Relaxed structures: Fm-3m Pt(100) on Fm-3m ZrB12(100)

13 cells of Pt(100) on 4 of ZrB12(100), with [05-1] along [011]; the film is strained by +4.1% and +4.1% in the plane and −7.2% along its normal. The learned potential PET-MAD placed the film on the substrate, for up to three pairs of terminations. DFT then relaxed up to 6 Å on each side of the interface, with the rest of the substrate held and the rest of the film rigid, and the same atoms of each slab alone.

The interface (B144Pt78Zr12), relaxed in r2SCAN+rVV10:
234
Lattice="10.4484 0 0 0 10.4484 0 0 0 34.56" pbc="T T F"
B 4.634 0.591 6.946
B 9.858 0.591 6.946
B 0.998 0.994 6.877
B 6.223 0.994 6.877
B 4.235 4.23 6.876
B 9.459 4.23 6.876
B 0.591 4.636 6.935
B 5.815 4.636 6.935
B 4.634 5.815 6.946
B 9.858 5.815 6.946
B 0.998 6.218 6.877
B 6.223 6.218 6.877
B 4.235 9.454 6.876
B 9.459 9.454 6.876
B 0.591 9.86 6.935
B 5.815 9.86 6.935
B 1.963 1.96 7.72
B 7.187 1.96 7.72
B 3.266 3.268 7.724
B 8.491 3.268 7.724
B 1.963 7.184 7.72
B 7.187 7.184 7.72
B 3.266 8.492 7.724
B 8.491 8.492 7.724
B 3.645 1.582 7.927
B 8.87 1.582 7.927
B 1.581 3.642 7.92
B 6.806 3.642 7.92
B 3.645 6.807 7.927
B 8.87 6.807 7.927
B 1.581 8.866 7.92
B 6.806 8.866 7.92
B 2.582 0.85 9.134
B 7.806 0.85 9.134
B 0.852 2.583 9.135
B 4.378 2.639 9.135
B 6.076 2.583 9.135
B 9.603 2.639 9.135
B 2.632 4.377 9.136
B 7.856 4.377 9.136
B 2.582 6.074 9.134
B 7.806 6.074 9.134
B 0.852 7.808 9.135
B 6.076 7.808 9.135
B 4.378 7.863 9.135
B 9.603 7.863 9.135
B 2.632 9.601 9.136
B 7.856 9.601 9.136
Zr 0.002 5.222 9.377
Zr 5.226 5.222 9.377
Zr 0.002 10.446 9.377
Zr 5.226 10.446 9.377
B 1.718 1.715 10.4
B 3.487 1.74 10.409
B 6.942 1.715 10.4
B 8.712 1.74 10.409
B 1.741 3.482 10.414
B 3.51 3.511 10.396
B 6.965 3.482 10.414
B 8.734 3.511 10.396
B 1.718 6.939 10.4
B 6.942 6.939 10.4
B 3.487 6.964 10.409
B 8.712 6.964 10.409
B 1.741 8.707 10.414
B 3.51 8.736 10.396
B 6.965 8.707 10.414
B 8.734 8.736 10.396
B 0.886 0.886 11.613
B 4.338 0.886 11.613
B 6.111 0.886 11.613
B 9.562 0.886 11.613
B 0.886 4.338 11.613
B 4.338 4.338 11.613
B 6.111 4.338 11.613
B 9.562 4.338 11.613
B 0.886 6.111 11.613
B 4.338 6.111 11.613
B 6.111 6.111 11.613
B 9.562 6.111 11.613
B 0.886 9.562 11.613
B 4.338 9.562 11.613
B 6.111 9.562 11.613
B 9.562 9.562 11.613
B 6.98 0.023 12.881
B 8.668 0.021 12.867
B 5.239 1.753 12.89
B 10.433 1.778 12.872
Zr 2.612 2.612 12.917
Zr 7.836 2.612 12.911
B 5.239 3.446 12.873
B 10.433 3.471 12.89
B 1.776 5.242 12.874
B 3.469 5.24 12.888
B 7.004 5.204 12.868
B 8.692 5.201 12.88
B 0.023 7.005 12.868
B 5.202 6.981 12.88
Zr 2.611 7.836 12.882
Zr 7.835 7.837 12.902
B 0.021 8.692 12.88
B 5.2 8.668 12.868
B 1.755 10.433 12.888
B 3.448 10.431 12.873
B 0.857 0.892 14.128
B 4.336 0.851 14.129
B 9.525 0.925 14.132
B 4.366 4.332 14.129
B 6.147 4.299 14.133
B 0.888 4.374 14.129
B 6.118 6.095 14.101
B 9.58 6.118 14.1
B 0.929 6.154 14.138
B 4.294 9.519 14.138
B 6.091 9.555 14.1
B 9.553 9.578 14.101
B 6.118 0.886 14.174
B 9.554 4.339 14.173
B 4.338 6.115 14.17
B 0.885 9.558 14.169
B 3.483 1.668 15.321
B 1.682 1.752 15.307
B 3.541 3.472 15.307
B 1.74 3.557 15.322
B 6.949 6.932 15.313
B 8.747 6.944 15.32
B 6.925 8.73 15.321
B 8.722 8.741 15.312
B 8.738 1.752 15.42
B 6.934 3.471 15.42
B 1.765 6.947 15.414
B 3.458 8.725 15.413
B 6.898 1.672 15.5
B 8.773 3.552 15.499
B 3.559 6.889 15.505
B 1.663 8.783 15.505
Zr 5.331 5.241 16.341
Zr 10.429 5.322 16.345
Zr 5.241 10.35 16.345
Zr 10.341 10.43 16.342
B 7.85 6.072 16.506
B 6.071 7.819 16.505
B 9.599 7.856 16.505
B 7.823 9.601 16.506
B 7.916 0.833 16.69
B 2.521 1.044 16.658
B 4.18 2.531 16.655
B 5.923 2.553 16.711
B 1.041 2.694 16.654
B 9.748 2.671 16.709
B 2.702 4.179 16.659
B 7.757 4.391 16.689
B 2.691 5.923 16.719
B 0.828 7.767 16.686
B 4.393 7.907 16.688
B 2.531 9.748 16.717
Pt 2.608 2.612 18.243
Pt 8.905 1.751 18.412
Pt 6.768 3.476 18.411
Pt 1.731 6.769 18.398
Pt 3.484 8.904 18.4
Pt 8.266 5.87 18.525
Pt 5.875 7.404 18.524
Pt 9.789 8.269 18.524
Pt 7.4 9.805 18.524
Pt 1.171 0.099 18.645
Pt 4.048 5.131 18.645
Pt 5.131 1.171 18.656
Pt 0.091 4.062 18.661
Pt 3.116 0.653 20.434
Pt 0.653 2.106 20.434
Pt 4.564 3.121 20.434
Pt 2.104 4.574 20.436
Pt 6.195 5.419 20.427
Pt 10.249 6.204 20.432
Pt 5.417 9.472 20.429
Pt 9.471 10.255 20.428
Pt 7.08 1.428 20.489
Pt 8.587 3.796 20.49
Pt 3.789 7.081 20.478
Pt 7.832 7.838 20.45
Pt 1.426 8.593 20.477
Pt 1.036 0.184 22.291
Pt 5.033 1.04 22.294
Pt 9.057 1.794 22.3
Pt 2.608 2.612 22.299
Pt 6.608 3.43 22.299
Pt 0.184 4.186 22.294
Pt 4.181 5.041 22.292
Pt 8.22 5.831 22.283
Pt 1.791 6.616 22.297
Pt 5.824 7.447 22.281
Pt 9.84 8.226 22.281
Pt 3.425 9.058 22.295
Pt 7.444 9.842 22.283
Pt 3.01 0.603 24.091
Pt 7.029 1.407 24.091
Pt 0.599 2.211 24.091
Pt 4.617 3.014 24.091
Pt 8.636 3.818 24.091
Pt 2.206 4.622 24.091
Pt 6.225 5.425 24.091
Pt 10.243 6.229 24.091
Pt 3.814 7.033 24.091
Pt 7.832 7.837 24.091
Pt 1.403 8.64 24.091
Pt 5.421 9.444 24.091
Pt 9.44 10.248 24.091
Pt 1.004 0.202 25.919
Pt 5.022 1.006 25.919
Pt 9.041 1.809 25.919
Pt 2.611 2.613 25.919
Pt 6.63 3.417 25.919
Pt 0.2 4.221 25.919
Pt 4.218 5.024 25.919
Pt 8.237 5.828 25.919
Pt 1.807 6.632 25.919
Pt 5.826 7.436 25.919
Pt 9.845 8.239 25.919
Pt 3.415 9.043 25.919
Pt 7.433 9.847 25.919
Pt 3.014 0.606 27.698
Pt 7.032 1.409 27.698
Pt 0.603 2.213 27.698
Pt 4.621 3.017 27.698
Pt 8.64 3.821 27.698
Pt 2.21 4.624 27.698
Pt 6.229 5.428 27.698
Pt 10.247 6.232 27.698
Pt 3.817 7.035 27.698
Pt 7.836 7.839 27.698
Pt 1.406 8.643 27.698
Pt 5.425 9.447 27.698
Pt 9.444 10.25 27.698

The strained slab of Fm-3m Pt(100) alone (Pt78), relaxed in r2SCAN+rVV10:
78
Lattice="10.4484 0 0 0 10.4484 0 0 0 22.4" pbc="T T F"
Pt 5.957 0.114 6.716
Pt 9.976 0.918 6.715
Pt 3.545 1.723 6.715
Pt 7.564 2.525 6.715
Pt 1.134 3.329 6.715
Pt 5.152 4.133 6.716
Pt 9.171 4.937 6.716
Pt 2.741 5.741 6.716
Pt 6.76 6.543 6.716
Pt 0.33 7.347 6.716
Pt 4.349 8.152 6.716
Pt 8.369 8.955 6.716
Pt 1.938 9.76 6.716
Pt 7.965 0.516 8.489
Pt 1.535 1.32 8.49
Pt 5.554 2.123 8.489
Pt 9.572 2.927 8.489
Pt 3.142 3.731 8.49
Pt 7.161 4.534 8.489
Pt 0.731 5.338 8.49
Pt 4.75 6.142 8.489
Pt 8.769 6.945 8.49
Pt 2.339 7.75 8.489
Pt 6.358 8.553 8.489
Pt 10.377 9.357 8.489
Pt 3.947 10.161 8.489
Pt 5.955 0.114 10.299
Pt 9.973 0.917 10.299
Pt 3.544 1.721 10.299
Pt 7.562 2.525 10.299
Pt 1.132 3.329 10.299
Pt 5.151 4.132 10.299
Pt 9.17 4.936 10.299
Pt 2.74 5.74 10.299
Pt 6.759 6.543 10.299
Pt 0.329 7.347 10.299
Pt 4.348 8.151 10.299
Pt 8.367 8.954 10.299
Pt 1.937 9.759 10.299
Pt 7.964 0.516 12.116
Pt 1.534 1.319 12.116
Pt 5.553 2.123 12.116
Pt 9.571 2.927 12.116
Pt 3.142 3.731 12.116
Pt 7.16 4.534 12.116
Pt 0.73 5.338 12.116
Pt 4.749 6.142 12.116
Pt 8.768 6.945 12.116
Pt 2.338 7.749 12.116
Pt 6.356 8.553 12.116
Pt 10.375 9.357 12.116
Pt 3.945 10.16 12.116
Pt 5.957 0.115 13.944
Pt 9.976 0.918 13.944
Pt 3.546 1.722 13.944
Pt 7.565 2.526 13.944
Pt 1.135 3.329 13.944
Pt 5.154 4.133 13.944
Pt 9.172 4.937 13.944
Pt 2.743 5.741 13.944
Pt 6.761 6.544 13.944
Pt 0.331 7.348 13.944
Pt 4.35 8.152 13.944
Pt 8.369 8.956 13.944
Pt 1.939 9.759 13.944
Pt 7.968 0.518 15.722
Pt 1.538 1.322 15.722
Pt 5.557 2.126 15.722
Pt 9.575 2.929 15.722
Pt 3.145 3.733 15.722
Pt 7.164 4.537 15.722
Pt 0.734 5.341 15.722
Pt 4.753 6.144 15.722
Pt 8.771 6.948 15.722
Pt 2.342 7.752 15.722
Pt 6.36 8.556 15.722
Pt 10.379 9.359 15.722
Pt 3.949 10.163 15.722

The interface (B144Pt78Zr12), relaxed in r2SCAN+rVV10:
234
Lattice="10.4484 0 0 0 10.4484 0 0 0 34.56" pbc="T T F"
B 3.676 0.275 6.929
B 8.9 0.275 6.929
B 4.969 1.526 6.92
B 10.193 1.526 6.92
B 3.676 5.499 6.929
B 8.9 5.499 6.929
B 4.969 6.75 6.92
B 10.193 6.75 6.92
B 2.029 0.072 7.149
B 7.254 0.072 7.149
B 2.029 5.296 7.149
B 7.254 5.296 7.149
B 5.166 3.155 7.202
B 10.39 3.155 7.202
B 5.166 8.379 7.202
B 10.39 8.379 7.202
Zr 2.651 2.558 7.353
Zr 7.875 2.558 7.353
Zr 2.651 7.782 7.353
Zr 7.875 7.782 7.353
B 0.992 4.239 8.075
B 6.217 4.239 8.075
B 0.992 9.463 8.075
B 6.217 9.463 8.075
B 0.922 0.889 8.164
B 6.146 0.889 8.164
B 4.322 4.308 8.154
B 9.546 4.308 8.154
B 0.922 6.114 8.164
B 6.146 6.114 8.164
B 4.322 9.532 8.154
B 9.546 9.532 8.154
B 4.394 0.838 8.397
B 9.618 0.838 8.397
B 4.394 6.062 8.397
B 9.618 6.062 8.397
B 1.74 3.482 9.427
B 6.965 3.482 9.427
B 1.74 8.707 9.427
B 6.965 8.707 9.427
B 1.733 1.701 9.458
B 6.957 1.701 9.458
B 3.524 3.491 9.451
B 8.748 3.491 9.451
B 1.733 6.925 9.458
B 6.957 6.925 9.458
B 3.524 8.715 9.451
B 8.748 8.715 9.451
B 3.518 1.706 9.552
B 8.742 1.706 9.552
B 3.518 6.931 9.552
B 8.742 6.931 9.552
Zr 0.007 0.004 10.706
Zr 5.232 0.004 10.706
B 2.579 0.823 10.74
B 7.803 0.823 10.74
B 0.857 2.624 10.715
B 4.399 2.647 10.74
B 6.081 2.624 10.715
B 9.623 2.647 10.74
B 2.602 4.366 10.713
B 7.826 4.366 10.713
Zr 0.007 5.228 10.706
Zr 5.232 5.228 10.706
B 2.579 6.047 10.74
B 7.803 6.047 10.74
B 0.857 7.848 10.715
B 6.081 7.848 10.715
B 4.399 7.872 10.74
B 9.623 7.872 10.74
B 2.602 9.59 10.713
B 7.826 9.59 10.713
B 1.726 1.726 11.982
B 3.498 1.726 11.982
B 6.95 1.726 11.982
B 8.723 1.726 11.982
B 1.726 3.498 11.982
B 3.498 3.498 11.982
B 6.95 3.498 11.982
B 8.723 3.498 11.982
B 1.726 6.95 11.982
B 3.498 6.95 11.982
B 6.95 6.95 11.982
B 8.723 6.95 11.982
B 1.726 8.723 11.982
B 3.498 8.723 11.982
B 6.95 8.723 11.982
B 8.723 8.723 11.982
B 9.644 9.627 13.042
B 4.404 0.835 13.103
B 0.805 0.863 13.124
B 6.096 6.084 13.123
B 9.572 6.084 13.117
B 6.015 9.597 13.074
B 0.86 4.329 13.16
B 4.368 4.345 13.173
B 6.13 4.316 13.217
B 9.542 4.317 13.21
B 0.879 6.135 13.201
B 4.354 6.157 13.242
B 6.185 0.898 13.299
B 9.462 0.902 13.333
B 0.968 9.537 13.363
B 4.232 9.512 13.392
Zr 7.873 7.726 14.102
Zr 2.569 2.772 14.166
Zr 7.883 2.796 14.199
B 1.777 5.161 14.373
B 3.467 5.173 14.408
B 8.665 5.327 14.41
B 10.291 7.021 14.384
Zr 2.557 7.64 14.395
B 10.186 8.743 14.396
B 6.944 10.069 14.431
B 8.707 10.066 14.411
B 1.688 0.366 14.523
B 3.509 0.386 14.518
B 0.115 1.704 14.511
B 5.043 1.7 14.474
B 0.032 3.414 14.477
B 5.195 3.404 14.473
B 6.963 5.391 14.458
B 5.491 6.96 14.491
B 5.47 8.708 14.45
B 0.927 6.195 15.439
B 0.966 9.483 15.381
B 4.193 9.488 15.427
B 6.357 0.909 15.458
B 9.227 0.901 15.487
B 4.282 6.199 15.535
B 6.329 4.212 15.633
B 9.368 4.242 15.644
B 0.727 4.519 15.74
B 4.534 4.474 15.771
B 9.701 5.943 15.758
B 5.886 9.7 15.847
B 9.739 9.697 15.84
B 0.503 0.655 15.934
B 4.671 0.682 15.906
B 5.916 5.863 15.928
B 7.826 1.671 16.295
B 7.884 3.459 16.43
B 1.699 6.846 16.814
B 1.595 8.675 16.77
B 3.392 8.806 16.811
B 3.517 6.965 16.866
B 3.593 3.755 16.993
B 1.786 4.076 16.973
B 9.097 6.861 17.04
B 9.299 8.661 17.091
B 2.428 2.477 17.235
B 7.724 7.905 17.247
B 6.34 1.207 17.297
B 6.371 8.888 17.251
B 1.266 1.186 17.379
B 6.914 4.266 17.623
Pt 4.197 1.536 17.774
Pt 6.606 6.318 17.907
Pt 9.036 4.892 17.978
Pt 2.666 5.56 18.218
Pt 0.341 7.65 18.207
Pt 7.698 2.356 18.337
Pt 2.289 9.959 18.291
Pt 4.588 8.039 18.358
Pt 0.891 3.13 18.588
Pt 5.071 4.022 18.564
Pt 10.027 0.823 18.671
Pt 6.011 10.337 18.815
Pt 8.405 9.107 18.903
Pt 0.633 5.304 20.228
Pt 8.739 6.732 20.2
Pt 2.334 7.636 20.215
Pt 3.03 3.666 20.323
Pt 7.131 4.437 20.307
Pt 4.665 6.022 20.321
Pt 1.662 1.182 20.392
Pt 5.493 2.053 20.409
Pt 9.482 2.979 20.419
Pt 6.31 8.22 20.412
Pt 3.933 10.045 20.444
Pt 7.991 0.676 20.521
Pt 0.082 9.282 20.458
Pt 8.353 8.838 22.149
Pt 5.958 0.016 22.224
Pt 9.995 0.868 22.248
Pt 3.516 1.67 22.231
Pt 1.098 3.269 22.208
Pt 5.081 4.069 22.211
Pt 9.156 4.909 22.218
Pt 2.666 5.672 22.187
Pt 6.755 6.385 22.232
Pt 0.301 7.25 22.179
Pt 4.317 8.002 22.22
Pt 7.508 2.541 22.294
Pt 1.967 9.642 22.262
Pt 7.947 0.443 24.034
Pt 1.517 1.246 24.034
Pt 5.536 2.05 24.034
Pt 9.555 2.854 24.034
Pt 3.125 3.657 24.034
Pt 7.143 4.461 24.034
Pt 0.714 5.265 24.034
Pt 4.732 6.069 24.034
Pt 8.751 6.872 24.034
Pt 2.321 7.676 24.034
Pt 6.34 8.48 24.034
Pt 10.358 9.284 24.034
Pt 3.929 10.087 24.034
Pt 5.941 0.042 25.862
Pt 9.959 0.845 25.862
Pt 3.53 1.649 25.862
Pt 7.548 2.453 25.862
Pt 1.119 3.256 25.862
Pt 5.137 4.06 25.862
Pt 9.156 4.864 25.862
Pt 2.726 5.668 25.862
Pt 6.744 6.471 25.862
Pt 0.315 7.275 25.862
Pt 4.333 8.079 25.862
Pt 8.352 8.882 25.862
Pt 1.922 9.686 25.862
Pt 7.951 0.445 27.64
Pt 1.521 1.249 27.64
Pt 5.54 2.053 27.64
Pt 9.558 2.856 27.64
Pt 3.129 3.66 27.64
Pt 7.147 4.464 27.64
Pt 0.717 5.267 27.64
Pt 4.736 6.071 27.64
Pt 8.755 6.875 27.64
Pt 2.325 7.679 27.64
Pt 6.344 8.482 27.64
Pt 10.362 9.286 27.64
Pt 3.932 10.09 27.64
